Relaxed structures from a DFT study of interstitial N in In4AsP3 (P-43m)

They can include metastable forms and reference structures, such as a clean host or a free molecule. Learned potentials proposed many of the starting structures, and made any amorphous part.

A periodic cell (As6In24NP18, net moment 1 μB), relaxed in DD-RSH-CAM:
49
Lattice="-5.9341 -5.9341 5.9341 -5.9341 5.9341 5.9341 -5.9341 0 -11.8683" pbc="T T T"
In -7.412 1.504 -7.521
P -8.863 -2.842 -6.018
As -5.86 0.056 -5.993
P -8.896 2.907 -6.012
As -11.733 -5.865 -5.823
In -7.391 -1.417 -4.493
In -10.35 1.496 -4.455
In -10.313 -4.131 -4.399
In -13.324 4.44 -4.441
N -8.881 -4.859 -3.009
P -11.928 -2.826 -2.964
P -5.835 -2.817 -3.03
P -8.886 0.009 -2.99
P -2.837 0.018 -2.95
P -11.918 2.88 -2.989
P -5.845 2.861 -2.988
In -7.465 -4.083 -1.587
In -16.294 -1.482 -1.498
In -10.388 -1.418 -1.494
In -4.347 -1.427 -1.507
In -13.467 1.484 -1.541
In -7.419 1.489 -1.518
In -10.46 4.229 -1.419
P -8.924 -2.839 0.046
As -5.902 0.019 0.01
As -11.914 0.057 0.011
P -8.877 2.888 0.045
In -13.234 -1.706 1.387
In -7.409 4.45 1.441
In -10.235 -4.469 1.501
In -7.424 -1.443 1.546
In -4.403 1.559 1.488
In -10.357 1.486 1.551
P -5.917 -2.944 2.948
P -2.937 0.025 2.894
P -5.918 3.012 2.942
P -8.899 0.017 3.01
P -14.686 -0.534 3.08
In -10.394 -1.498 4.404
In -4.417 -1.438 4.351
In -7.434 1.566 4.405
In -7.346 -4.402 4.484
As -11.985 0.083 5.768
P -8.896 -2.93 5.904
As -5.937 0.028 5.886
P -8.88 3.001 5.928
In -10.433 1.524 7.342
In -7.488 -1.425 7.401
P -8.993 0.029 8.844

A periodic cell (As6In24NP18, charge -1), relaxed in DD-RSH-CAM:
49
Lattice="-5.9341 -5.9341 5.9341 -5.9341 5.9341 5.9341 -5.9341 0 -11.8683" pbc="T T T"
In -7.383 1.491 -7.528
P -8.925 2.868 -6.061
P -8.864 -2.844 -6.016
As -5.823 0.011 -6.04
As -11.721 -5.862 -5.825
In -7.379 -1.407 -4.512
In -10.361 1.48 -4.47
In -13.317 4.433 -4.456
In -10.251 -4.184 -4.36
N -8.835 -4.822 -2.981
P -11.922 -2.839 -2.992
P -5.809 -2.788 -3.039
P -8.892 0.001 -2.991
P -2.822 0.031 -2.962
P -11.94 2.851 -3.01
P -5.878 2.854 -3.019
In -7.465 -4.009 -1.583
In -10.384 4.24 -1.572
In -10.417 -1.418 -1.49
In -4.327 -1.412 -1.514
In -13.439 1.476 -1.505
In -7.428 1.497 -1.515
As -5.91 0.009 0.008
P -8.915 2.877 0.032
P -8.938 -2.811 0.072
As -11.96 -0.007 0.057
In -7.431 4.46 1.384
In -10.257 -4.476 1.487
In -13.415 -1.709 1.45
In -10.385 1.468 1.536
In -4.409 1.556 1.479
In -7.433 -1.434 1.572
P -2.929 0.026 2.877
P -5.945 3.013 2.912
P -5.905 -2.937 2.955
P -8.924 0.019 3.023
P -14.42 -0.476 3.347
In -4.4 -1.436 4.349
In -10.462 -1.492 4.39
In -7.446 1.571 4.4
In -4.45 4.438 4.413
In -7.341 -4.388 4.491
As -11.974 0.14 5.783
P -8.922 -2.919 5.889
As -5.952 0.015 5.872
P -8.885 3.002 5.933
In -7.504 -1.433 7.4
In -10.411 1.505 7.37
P -8.977 0.03 8.873

A periodic cell (As6In24NP18, charge -3), relaxed in DD-RSH-CAM:
49
Lattice="-5.9341 -5.9341 5.9341 -5.9341 5.9341 5.9341 -5.9341 0 -11.8683" pbc="T T T"
In -7.382 -1.44 -10.364
In -7.466 1.436 -7.402
P -8.875 -2.993 -6.129
P -8.924 2.978 -5.991
As -11.842 -0.031 -5.916
As -11.749 -5.813 -5.824
As -6.044 -0.116 -5.819
In -4.462 1.428 -4.389
In -10.363 1.59 -4.435
In -10.134 -4.208 -4.206
In -7.636 -1.724 -4.211
P -12.077 -2.993 -2.977
N -8.899 -2.954 -2.97
P -8.9 0.192 -2.97
P -11.891 2.976 -2.965
P -2.921 -0.001 -2.921
In -7.668 -4.209 -1.737
In -10.163 -1.727 -1.729
In -4.338 -1.535 -1.482
In -13.336 1.427 -1.549
In -7.435 1.59 -1.505
In -10.397 4.406 -1.447
As -11.753 -0.117 -0.12
As -5.956 -0.032 -0.026
P -8.879 2.978 0.047
P -8.923 -2.994 0.189
In -13.336 -1.532 1.439
In -10.333 1.437 1.462
In -4.457 1.517 1.467
In -7.404 4.487 1.484
In -7.454 -1.524 1.565
P -3.001 0.016 2.921
P -11.842 -2.957 2.96
P -5.932 -2.983 2.964
P -14.833 -0.208 2.962
P -8.867 0.014 3.008
P -11.658 2.943 2.97
P -5.933 2.988 2.964
In -4.411 -1.525 4.363
In -10.418 -1.44 4.426
In -7.392 -4.447 4.471
In -7.408 1.514 4.459
As -11.987 0.121 5.817
P -8.952 -2.965 5.864
P -8.844 2.968 5.998
In -7.526 -1.532 7.412
In -10.409 1.488 7.389
P -8.945 0.004 8.848
In -10.396 -1.445 10.377

A periodic cell (As6In24NP18, charge +3), relaxed in DD-RSH-CAM:
49
Lattice="-5.9341 -5.9341 5.9341 -5.9341 5.9341 5.9341 -5.9341 0 -11.8683" pbc="T T T"
In -10.282 -1.575 -7.437
In -7.432 1.373 -7.449
As -5.876 -0.035 -5.952
P -8.877 2.9 -5.994
P -8.895 -3.037 -5.887
As -11.802 -0.077 -5.912
In -7.381 -1.577 -4.452
In -10.335 -4.567 -4.428
In -4.421 1.445 -4.382
In -10.354 1.512 -4.409
N -11.847 -3.373 -2.986
P -11.856 -1.845 -3.001
P -8.871 -0.056 -3.017
P -2.953 -0.066 -2.967
P -5.984 2.907 -3.031
P -11.852 2.959 -2.971
P -14.842 -0.052 -2.919
In -4.386 -1.568 -1.5
In -13.343 1.508 -1.531
In -7.399 1.476 -1.494
In -10.325 4.358 -1.495
In -9.848 -1.224 -1.019
As -11.908 -0.051 0.003
As -5.928 -0.082 -0.015
P -8.89 2.891 -0.009
P -8.756 -3.108 0.122
In -13.428 -1.576 1.498
In -4.488 1.448 1.521
In -10.327 1.473 1.53
In -7.455 4.36 1.504
In -7.345 -1.555 1.594
P -2.957 -0.035 2.924
P -5.867 -3.019 3.023
P -8.892 -0.073 2.97
P -14.816 -0.04 3.009
P -11.833 2.93 2.962
P -5.946 2.917 2.979
In -10.453 -1.555 4.331
In -7.42 -4.484 4.379
In -13.293 1.455 4.412
In -7.448 1.458 4.419
In -4.465 4.357 4.447
P -9.04 -3.113 5.798
P -8.887 2.889 5.943
As -5.969 5.898 5.945
As -11.855 -0.079 5.95
In -7.969 -1.222 6.939
In -10.384 1.481 7.428
In -7.451 4.359 7.427

A periodic cell (As6In24NP18, charge -2, net moment 1 μB), relaxed in DD-RSH-CAM:
49
Lattice="-5.9341 -5.9341 5.9341 -5.9341 5.9341 5.9341 -5.9341 0 -11.8683" pbc="T T T"
In -7.398 -1.449 -10.392
In -7.396 1.456 -7.43
P -8.872 -2.992 -6.146
P -8.882 2.976 -6.016
As -11.753 -5.842 -5.858
As -11.825 -0.006 -5.947
As -6.019 -0.099 -5.836
In -10.35 1.601 -4.466
In -4.469 1.427 -4.361
In -10.098 -4.299 -4.291
In -7.673 -1.65 -4.29
P -11.918 -2.983 -2.987
N -8.896 -2.956 -2.968
P -8.901 0.205 -2.971
P -11.892 2.973 -2.995
P -2.956 -0.027 -2.901
In -10.125 -1.653 -1.651
In -7.699 -4.298 -1.649
In -13.33 1.427 -1.577
In -4.429 -1.532 -1.472
In -7.451 1.6 -1.475
In -10.414 4.385 -1.455
As -11.779 -0.101 -0.105
As -5.975 -0.007 0.007
P -8.92 2.977 0.072
P -8.927 -2.994 0.208
In -13.32 -1.553 1.446
In -10.402 1.454 1.488
In -4.441 1.526 1.48
In -7.428 4.473 1.505
In -7.459 -1.507 1.587
P -2.962 0.033 2.921
P -11.843 -2.96 2.991
P -5.933 -2.986 2.965
P -14.832 -0.225 2.963
P -8.904 0.034 3.009
P -11.815 2.951 2.978
P -5.932 2.987 2.963
In -4.406 -1.506 4.342
In -7.423 1.527 4.447
In -7.403 -4.454 4.466
In -10.403 -1.448 4.453
P -8.918 -2.96 5.893
As -11.981 0.092 5.852
P -8.881 2.973 5.969
In -7.437 -1.53 7.401
In -10.399 1.481 7.397
P -8.911 -0.024 8.829
In -10.372 -1.459 10.355

A periodic cell (As6In24NP18, charge +1), relaxed in DD-RSH-CAM:
49
Lattice="-5.9341 -5.9341 5.9341 -5.9341 5.9341 5.9341 -5.9341 0 -11.8683" pbc="T T T"
In -7.682 1.252 -7.355
As -5.865 0.01 -5.989
P -8.941 2.981 -5.956
P -8.839 -2.946 -5.949
As -11.891 -5.825 -5.779
In -7.356 -1.491 -4.465
In -10.091 -4.475 -4.383
In -10.39 1.536 -4.426
P -8.789 0.09 -3.067
P -12.457 -2.97 -2.969
N -10.893 -2.964 -2.99
P -11.881 2.983 -2.972
P -2.978 0.003 -2.948
In -10.069 -1.474 -1.589
In -4.443 -1.52 -1.528
In -13.351 1.501 -1.523
In -7.394 1.547 -1.51
In -10.319 4.393 -1.539
As -11.811 -0.105 -0.147
P -8.826 -2.995 -0.01
As -5.939 -0.002 -0.007
P -8.89 2.955 -0.003
In -13.288 -1.576 1.432
In -10.373 1.455 1.436
In -10.321 -4.418 1.488
In -7.46 -1.47 1.518
In -1.551 -1.508 1.531
In -7.465 4.435 1.523
In -4.506 1.521 1.553
P -11.82 -2.98 2.941
P -11.848 2.933 2.922
P -6.054 -2.972 2.999
P -14.697 -0.107 2.973
P -3.148 -0.128 2.966
P -8.928 0.011 2.965
P -5.978 3.002 3.019
In -10.372 -1.498 4.419
In -13.309 1.477 4.418
In -7.481 1.512 4.436
In -7.496 -4.43 4.488
In -4.543 -1.609 4.486
In -4.528 4.489 4.508
P -8.927 2.978 5.94
P -8.97 -2.967 5.977
As -11.857 -0.016 5.962
As -5.966 0.009 5.958
In -7.72 -1.249 7.389
In -10.454 1.599 7.447
P -9.073 0.13 8.983

A periodic cell (As6In24NP18, net moment 1 μB), relaxed in HSE06:
49
Lattice="-5.9341 -5.9341 5.9341 -5.9341 5.9341 5.9341 -5.9341 0 -11.8683" pbc="T T T"
In -7.444 1.488 -7.483
In -10.393 4.451 -7.377
P -8.881 -2.839 -5.979
P -8.926 2.888 -5.979
As -5.891 0.053 -5.944
As -11.757 -5.852 -5.773
In -7.415 -1.419 -4.439
In -10.385 1.488 -4.417
In -13.344 4.438 -4.404
In -10.338 -4.086 -4.348
P -5.875 -2.827 -2.969
N -8.92 -4.865 -2.925
P -11.966 -2.818 -2.906
P -8.916 0.011 -2.944
P -2.88 0.03 -2.913
P -11.957 2.864 -2.948
P -5.886 2.882 -2.945
In -7.488 -4.131 -1.532
In -4.381 -1.425 -1.467
In -13.497 1.469 -1.499
In -7.451 1.495 -1.478
In -10.411 -1.418 -1.443
In -10.504 4.227 -1.386
As -5.931 0.028 0.047
P -8.939 -2.841 0.084
As -11.94 0.053 0.058
P -8.906 2.907 0.077
In -13.277 -1.707 1.417
In -10.274 -4.448 1.538
In -4.435 1.565 1.529
In -7.443 4.453 1.498
In -7.451 -1.437 1.582
In -10.392 1.505 1.584
P -14.983 -0.543 2.855
P -2.969 0.019 2.928
P -5.951 -2.941 2.986
P -8.932 0.026 3.037
P -5.951 3.011 2.992
In -10.412 -1.492 4.442
In -4.445 -1.442 4.39
In -7.465 1.557 4.447
In -7.373 -4.408 4.523
As -11.999 0.07 5.828
P -8.923 -2.932 5.941
As -5.968 0.019 5.925
P -8.907 3.004 5.963
In -7.52 -1.427 7.442
In -10.454 1.533 7.388
P -9.026 0.02 8.888

A periodic cell (As6In24NP18, net moment 1 μB), relaxed in DD-RSH-CAM:
49
Lattice="-5.9341 -5.9341 5.9341 -5.9341 5.9341 5.9341 -5.9341 0 -11.8683" pbc="T T T"
In -7.445 1.486 -7.485
In -10.393 4.45 -7.375
P -8.879 -2.839 -5.98
P -8.926 2.888 -5.979
As -5.889 0.057 -5.945
As -11.752 -5.851 -5.768
In -7.414 -1.418 -4.44
In -10.383 1.489 -4.416
In -13.342 4.436 -4.404
In -10.338 -4.083 -4.347
P -5.874 -2.826 -2.97
N -8.922 -4.859 -2.926
P -11.967 -2.817 -2.904
P -8.916 0.009 -2.945
P -2.875 0.029 -2.91
P -11.957 2.861 -2.946
P -5.885 2.88 -2.945
In -7.489 -4.131 -1.535
In -4.38 -1.425 -1.467
In -13.502 1.466 -1.501
In -7.452 1.496 -1.479
In -10.411 -1.417 -1.441
In -10.503 4.229 -1.387
As -5.932 0.028 0.048
P -8.94 -2.842 0.084
As -11.942 0.056 0.059
P -8.906 2.907 0.077
In -13.277 -1.705 1.419
In -10.269 -4.45 1.541
In -4.434 1.566 1.529
In -7.442 4.452 1.497
In -7.452 -1.438 1.583
In -10.39 1.504 1.587
P -14.985 -0.534 2.854
P -2.969 0.017 2.925
P -5.951 -2.944 2.986
P -8.932 0.025 3.04
P -5.951 3.012 2.992
In -10.413 -1.494 4.441
In -4.444 -1.443 4.388
In -7.465 1.559 4.446
In -7.37 -4.41 4.526
As -12.003 0.069 5.823
P -8.922 -2.933 5.94
As -5.967 0.019 5.925
P -8.907 3.004 5.965
In -7.521 -1.427 7.441
In -10.457 1.532 7.385
P -9.032 0.018 8.885
